Relaxed structures: P63/mmc NbSe2(0001) on P6/mmm SrPd5(0001)

9 cells of NbSe2(0001) on 4 of SrPd5(0001), with [2-1-10] along [11-20]; the film is strained by +3.6% and +3.6% in the plane and −2.6% along its normal. The learned potential PET-MAD placed the film on the substrate, for up to three pairs of terminations. DFT then relaxed up to 6 Å on each side of the interface, with the rest of the substrate held and the rest of the film rigid, and the same atoms of each slab alone.

The interface (18 Nb, 60 Pd, 36 Se and 12 Sr atoms), relaxed in r2SCAN+rVV10:
126
Lattice="10.7747 0 0 -5.3874 9.3312 0 0 0 35.84" pbc="T T F"
Pd 2.693 0.004 6.713
Pd 8.081 0.004 6.713
Pd -1.344 2.333 6.713
Pd 1.345 2.335 6.714
Pd 4.043 2.333 6.713
Pd 6.733 2.335 6.714
Pd 0 4.669 6.713
Pd 5.387 4.669 6.713
Pd -4.037 6.998 6.713
Pd -1.348 7.001 6.714
Pd 1.35 6.998 6.713
Pd 4.039 7.001 6.714
Sr 0.004 0.004 8.814
Sr 5.391 0.004 8.814
Sr -2.69 4.67 8.814
Sr 2.698 4.67 8.814
Pd 2.697 1.56 8.908
Pd 8.084 1.56 8.908
Pd 0.006 3.114 8.91
Pd 5.393 3.114 8.91
Pd 0.003 6.225 8.908
Pd 5.39 6.225 8.908
Pd -2.688 7.78 8.91
Pd 2.7 7.78 8.91
Pd 2.693 0 11.072
Pd 8.081 0 11.072
Pd -1.343 2.329 11.071
Pd 1.347 2.331 11.074
Pd 4.044 2.329 11.071
Pd 6.735 2.331 11.074
Pd 0 4.666 11.072
Pd 5.387 4.666 11.072
Pd -4.037 6.994 11.071
Pd -1.346 6.997 11.074
Pd 1.35 6.994 11.071
Pd 4.041 6.997 11.074
Sr 2.696 4.664 13.1
Sr -0.002 0.002 13.173
Sr 5.392 0 13.17
Pd 8.074 1.56 13.248
Sr -2.691 4.663 13.17
Pd -2.687 7.773 13.243
Pd 2.692 1.59 13.262
Pd 0.05 3.13 13.266
Pd 5.357 3.128 13.266
Pd 0.023 6.209 13.262
Pd 5.355 6.207 13.262
Pd 2.703 7.724 13.266
Pd 2.693 0.006 15.412
Pd -1.331 2.338 15.416
Pd 6.727 2.339 15.421
Pd -1.338 6.996 15.416
Pd 6.731 7 15.411
Pd 2.699 9.319 15.416
Pd 1.343 2.311 15.482
Pd 4.055 2.304 15.48
Pd -0.025 4.671 15.48
Pd 5.423 4.672 15.48
Pd 1.332 7.022 15.48
Pd 4.06 7.017 15.483
Sr 2.699 4.667 17.009
Sr 5.412 0.014 17.264
Sr 10.755 0.018 17.262
Sr 8.087 4.64 17.263
Pd 8.083 1.557 17.559
Pd -2.693 7.778 17.568
Pd 2.697 1.57 17.793
Pd 0.115 3.176 17.76
Pd 5.281 3.177 17.762
Pd 0.015 6.217 17.794
Pd 5.382 6.218 17.791
Pd 2.698 7.653 17.76
Se 0.906 1.645 19.8
Se 4.498 1.651 19.797
Se -0.815 4.639 19.795
Se 6.218 4.632 19.796
Se 0.975 7.738 19.796
Se 4.428 7.744 19.8
Se 8.083 1.568 19.912
Se -2.689 7.788 19.917
Se 2.701 4.676 19.951
Nb 6.255 0.5 21.443
Nb 9.916 0.51 21.438
Nb 8.094 3.686 21.442
Nb 2.71 0.574 21.455
Nb 0.934 3.653 21.528
Nb 4.467 3.656 21.532
Nb -0.854 6.728 21.459
Nb 2.703 6.718 21.529
Nb 6.259 6.719 21.455
Se 8.088 1.567 23.023
Se -2.684 7.786 23.025
Se 0.906 1.546 23.06
Se 4.505 1.549 23.065
Se -0.902 4.682 23.065
Se 6.311 4.678 23.064
Se 0.894 7.793 23.066
Se 4.515 7.796 23.06
Se 2.697 4.678 23.171
Se -0.899 2.611 26.067
Se 2.693 2.611 26.067
Se 6.284 2.611 26.067
Se -2.695 5.721 26.067
Se 0.897 5.721 26.067
Se 4.489 5.721 26.067
Se -4.49 8.832 26.067
Se -0.899 8.832 26.067
Se 2.693 8.832 26.067
Nb 2.695 0.536 27.665
Nb 6.287 0.536 27.665
Nb 9.878 0.536 27.665
Nb 0.899 3.646 27.665
Nb 4.491 3.646 27.665
Nb 8.082 3.646 27.665
Nb -0.897 6.756 27.665
Nb 2.695 6.756 27.665
Nb 6.287 6.756 27.665
Se -0.901 2.605 29.285
Se 2.691 2.605 29.285
Se 6.282 2.605 29.285
Se -2.697 5.716 29.285
Se 0.895 5.716 29.285
Se 4.486 5.716 29.285
Se -4.493 8.826 29.285
Se -0.901 8.826 29.285
Se 2.691 8.826 29.285

The strained slab of P63/mmc NbSe2(0001) alone (18 Nb and 36 Se atoms), relaxed in r2SCAN+rVV10:
54
Lattice="10.7747 0 0 -5.3874 9.3312 0 0 0 22.4" pbc="T T F"
Se 0.921 1.566 6.459
Se 4.514 1.565 6.459
Se 8.104 1.567 6.458
Se -0.875 4.677 6.457
Se 2.717 4.677 6.46
Se 6.309 4.676 6.461
Se -2.669 7.788 6.459
Se 0.92 7.788 6.457
Se 4.513 7.787 6.462
Nb 2.726 0.525 8.094
Nb 6.319 0.522 8.094
Nb 9.906 0.527 8.094
Nb 0.927 3.635 8.093
Nb 4.52 3.631 8.094
Nb 8.117 3.633 8.094
Nb -0.864 6.742 8.094
Nb 2.72 6.746 8.094
Nb 6.32 6.745 8.094
Se 0.924 1.563 9.706
Se 4.516 1.562 9.707
Se 8.106 1.564 9.708
Se -0.872 4.674 9.708
Se 2.72 4.674 9.705
Se 6.311 4.673 9.705
Se -2.666 7.785 9.706
Se 0.922 7.785 9.709
Se 4.515 7.784 9.704
Se -0.9 2.61 12.65
Se 2.692 2.61 12.65
Se 6.283 2.61 12.65
Se -2.696 5.721 12.65
Se 0.896 5.721 12.65
Se 4.487 5.721 12.65
Se -4.492 8.831 12.65
Se -0.9 8.831 12.65
Se 2.692 8.831 12.65
Nb 2.694 0.535 14.248
Nb 6.285 0.535 14.248
Nb 9.877 0.535 14.248
Nb 0.898 3.645 14.248
Nb 4.49 3.645 14.248
Nb 8.081 3.645 14.248
Nb -0.898 6.755 14.248
Nb 2.694 6.755 14.248
Nb 6.286 6.755 14.248
Se -0.902 2.604 15.868
Se 2.689 2.604 15.868
Se 6.281 2.604 15.868
Se -2.698 5.715 15.868
Se 0.894 5.715 15.868
Se 4.485 5.715 15.868
Se -4.494 8.825 15.868
Se -0.902 8.825 15.868
Se 2.689 8.825 15.868

The interface (18 Nb, 60 Pd, 36 Se and 12 Sr atoms), relaxed in r2SCAN+rVV10:
126
Lattice="10.7747 0 0 -5.3874 9.3312 0 0 0 35.84" pbc="T T F"
Pd 2.695 1.562 6.765
Pd 8.082 1.562 6.765
Pd 0 3.116 6.766
Pd 5.388 3.116 6.766
Pd 0.001 6.227 6.765
Pd 5.388 6.227 6.765
Pd -2.693 7.781 6.766
Pd 2.694 7.781 6.766
Sr -0.001 0.004 7.068
Sr 5.386 0.004 7.068
Sr -2.695 4.669 7.068
Sr 2.693 4.669 7.068
Pd 2.694 0.002 8.975
Pd 8.081 0.002 8.975
Pd -1.346 2.334 8.976
Pd 1.347 2.333 8.975
Pd 4.042 2.334 8.976
Pd 6.734 2.333 8.975
Pd 0 4.668 8.975
Pd 5.388 4.668 8.975
Pd -4.039 7 8.976
Pd -1.347 6.999 8.975
Pd 1.348 7 8.976
Pd 4.04 6.999 8.975
Pd 2.694 1.556 11.149
Pd 8.081 1.556 11.149
Pd 0 6.222 11.149
Pd 5.387 6.222 11.149
Sr -0.002 0.001 11.224
Sr 5.386 0.001 11.224
Pd 0 3.112 11.15
Pd 5.388 3.112 11.15
Sr -2.695 4.667 11.224
Sr 2.692 4.667 11.224
Pd -2.694 7.778 11.15
Pd 2.694 7.778 11.15
Pd -1.342 2.339 13.329
Pd 1.342 2.344 13.322
Pd 4.038 2.333 13.303
Pd 6.736 2.332 13.296
Pd -0.004 4.68 13.35
Pd 5.387 4.668 13.303
Pd -4.037 7.002 13.326
Pd -1.339 6.995 13.344
Pd 1.333 6.996 13.35
Pd 4.029 6.998 13.322
Pd -2.694 9.328 13.326
Pd 2.692 9.325 13.329
Pd 2.692 1.576 15.47
Pd 8.058 1.568 15.47
Pd 0.005 3.148 15.515
Pd 5.397 3.105 15.454
Pd 5.369 6.212 15.47
Pd -2.651 7.752 15.514
Pd 2.664 7.754 15.514
Sr 0 0.001 15.592
Sr -2.67 4.684 15.63
Sr 2.659 4.686 15.637
Pd -0.015 6.229 15.593
Sr -0.004 9.301 15.63
Pd 4.056 2.345 17.6
Pd 6.716 2.343 17.609
Pd 5.384 4.646 17.599
Pd 2.644 0.039 17.683
Pd 8.123 0.033 17.68
Pd 1.354 2.297 17.695
Pd 9.421 2.279 17.679
Pd 4.075 7.01 17.694
Pd 6.675 7.022 17.681
Pd -0.024 4.62 17.853
Pd -1.407 7.033 17.865
Pd 1.374 7.041 17.851
Se -0.014 2.182 19.801
Se -1.832 5.17 19.763
Se 1.802 5.178 19.759
Se 3.484 8.244 19.801
Se -3.531 8.255 19.789
Se -0.009 8.324 19.766
Se 3.581 2.088 19.916
Se 7.154 2.085 19.926
Se 5.365 5.177 19.916
Nb 1.713 1.005 21.406
Nb 9.025 1.004 21.406
Nb -0.005 4.232 21.416
Nb -1.747 7.224 21.405
Nb 1.716 7.211 21.421
Nb 5.368 7.336 21.404
Nb 5.364 0.982 21.478
Nb 3.516 4.186 21.483
Nb 7.214 4.187 21.477
Se -0.02 2.103 23.009
Se 3.537 2.059 23.035
Se 7.199 2.058 23.035
Se 5.367 5.227 23.035
Se -3.588 8.284 23.005
Se 3.552 8.286 23.01
Se -1.798 5.201 23.065
Se 1.758 5.196 23.082
Se -0.024 8.277 23.067
Se 0.074 0.046 26.06
Se 3.666 0.046 26.06
Se 7.257 0.046 26.06
Se -1.722 3.157 26.06
Se 1.87 3.157 26.06
Se 5.462 3.157 26.06
Se -3.517 6.267 26.06
Se 0.074 6.267 26.06
Se 3.666 6.267 26.06
Nb 1.872 1.081 27.658
Nb 5.464 1.081 27.658
Nb 9.055 1.081 27.658
Nb 0.076 4.192 27.658
Nb 3.668 4.192 27.658
Nb 7.26 4.192 27.658
Nb -1.719 7.302 27.658
Nb 1.872 7.302 27.658
Nb 5.464 7.302 27.658
Se 0.072 0.041 29.279
Se 3.663 0.041 29.279
Se 7.255 0.041 29.279
Se -1.724 3.151 29.279
Se 1.868 3.151 29.279
Se 5.459 3.151 29.279
Se -3.52 6.261 29.279
Se 0.072 6.261 29.279
Se 3.664 6.261 29.279
